Relaxed surfaces of SeO2 (P63/m)

Miller indices refer to the conventional cell with roughly a = 12.0 Å, c = 5.1 Å. A slab's termination, or an adsorbate's site, needn't be the most stable one. Unless it was free, the lattice is the bulk crystal's, which may come from another functional.

A (10-11) slab (72 O and 36 Se atoms), relaxed in r2SCAN+rVV10 with the first 39 atoms held:
108
Lattice="11.4811 0 0 5.7405 11.1761 0 0 0 27.4922" pbc="T T F"
Se 13.932 8.698 11.361
O 0.872 0.073 11.49
O 7.712 5.699 11.462
O 11.058 2.303 11.775
Se 1.095 1.781 12.043
Se 10.386 7.54 11.955
O 11.904 7.018 12.223
O 3.769 3.622 12.537
O 10.609 9.248 12.508
Se 9.03 0.623 12.638
O 5.442 6.051 12.719
O 3.508 0.289 12.809
O 14.378 8.212 13.049
O 13.415 11.005 13.045
Se 6.892 5.404 13.052
O 8.584 2.278 13.226
Se 2.784 4.939 13.291
O 9.542 4.682 13.423
Se 9.343 10.024 13.548
O 7.712 6.868 13.739
O 0.872 1.234 13.753
O 12.997 4.03 13.757
Se 9.793 3.251 14.157
Se 13.169 8.401 14.382
O 3.769 4.784 14.8
O 9.965 7.621 14.782
O 10.609 10.417 14.785
Se 2.138 1.627 14.99
O 13.42 6.97 15.116
Se 8.698 6.713 15.248
O 14.378 9.373 15.312
O 9.547 0.646 15.494
O 8.584 3.44 15.49
Se 4.589 6.247 15.487
O 2.233 0.186 15.73
O 6.039 5.6 15.819
Se 13.932 11.029 15.901
O 12.353 2.403 16.03
O 7.712 8.029 16.002
O 5.224 10.132 6.977
O 14.175 9.17 7.11
Se 6.893 9.647 7.413
O 6.785 8.045 7.563
O 2.829 0.957 7.724
O 10.029 6.802 7.907
O 11.631 4.732 7.998
Se 10.066 5.022 8.08
Se 15.357 9.547 8.105
Se 2.21 2.348 8.265
O 5.234 3.174 8.275
O 9.274 9.267 8.393
O 9.076 0.117 8.492
O 2.984 5.509 8.602
O 9.481 2.58 9.1
Se 9.122 7.837 9.136
O 12.372 1.979 9.158
O 6.55 10.162 9.182
Se 6.368 2.62 9.264
O 7.456 4.295 9.308
Se 9.923 1.121 9.704
Se 13.398 5.986 9.709
O 9.773 5.217 9.994
O 3.34 2.448 10.208
O 10.593 7.947 10.208
Se 7.842 10.58 10.338
O 14.525 7.224 10.585
Se 3.973 3.869 10.749
Se 8.489 4.266 10.672
O 8.573 1.092 10.947
O 5.837 2.909 10.88
O 13.577 4.721 10.904
O 15.222 9.64 11.047
O 8.072 9.138 11.081
O 11.018 4.608 16.258
Se 12.571 4.134 16.499
Se 10.382 9.914 16.509
O 11.913 9.37 16.719
O 4.847 0.464 17.038
O 3.765 5.981 17.056
Se 9.21 3.209 17.16
O 9.668 7.15 17.569
O 5.641 8.343 17.584
O 14.358 10.615 17.591
O 7.764 2.307 17.739
O 3.515 2.671 17.78
O 8.684 4.686 17.769
Se 14.183 7.301 17.792
Se 7.376 7.763 17.75
O 12.521 3.677 18.209
O 12.988 6.364 18.315
O 7.908 9.23 18.349
Se 4.011 0.983 18.598
Se 10.029 5.962 18.696
Se 12.97 10.566 18.823
Se 2.739 3.69 19.032
O 3.817 7.289 19.231
O 10.335 9.912 19.214
Se 4.979 8.666 19.295
O 5.285 1.526 19.418
Se 7.883 2.364 19.643
O 13.413 9.229 19.592
O 9.407 2.854 19.818
O 8.098 0.612 19.888
O 9.114 6.333 19.969
Se 9.045 9.351 20.129
O 2.466 2.677 20.241
O 6.101 8.023 20.245
O 8.324 10.653 20.73
